Crystal record: YNiZn4 (P-6m2)

The starting structure is a guess, made by putting other elements into another crystal's structure, and relaxing or resizing it with learned potentials.

How was it computed?
Our DFT code relaxed the cell in r2SCAN, with our DFT code's soft PAW datasets, plane waves to 500 eV, Gaussian smearing of 0.1 eV. A copy was also relaxed with PBEsol (our DFT code), the machine-learned potential MACE-MPA-0 and the hybrid HSE06 (our DFT code).

Computing times, on virtual CPUs of a shared AMD EPYC server
Method | k-points | One run
r2SCAN (our DFT code) | 9×9×10 | 62 s on 1 CPU
r2SCAN (VASP) | 9×9×10 | not given
PBEsol (our DFT code) | 9×9×10 | 39 s on 1 CPU
r2SCAN+rVV10 (our DFT code) | 9×9×10 | 38 s on 1 CPU
HSE06 (our DFT code) | 9×9×10 | 70 s on 8 CPUs
MACE-MPA-0 | n/a | under 1 s on 1 CPU
One run is the wall time to compute the 6-atom cell from scratch, at fixed geometry with those k-points, plus any analysis of its bands, orbitals and charges, which differs between methods.

The properties listed below are for a state with no moment on Ni. HSE06 tends to make a metal's bands too wide and its moments too large, so a GGA is often nearer to measurement. The density of states is a broadened average over interpolated bands, and can be 20% or more from the value at the Fermi level itself.

Where are the atoms?
Hexagonal, P-6m2 (No. 187), with a = 5.127 Å, c = 4.150 Å
Ni 1c (1/3, 2/3, 0)
Zn 1e (2/3, 1/3, 0), 3k (0.0071, 0.5036, 1/2)
Y 1a (0, 0, 0)

What is known of its stability?
At 0 K, PBEsol finds no imaginary vibration at the zone centre.

What does the calculation predict?
Method | Formation energy (eV/atom) | Bulk modulus (GPa) | Density of states within 0.4 eV of E_F (states/eV per atom) | Shear modulus (GPa)
r2SCAN | −0.380 | n/a | 0.52 | n/a
PBEsol | −0.366 | 107 | 0.54 | 54
MACE-MPA-0 | −0.357 | 91 | n/a | 52
HSE06 | −0.360 | n/a | 0.43 | n/a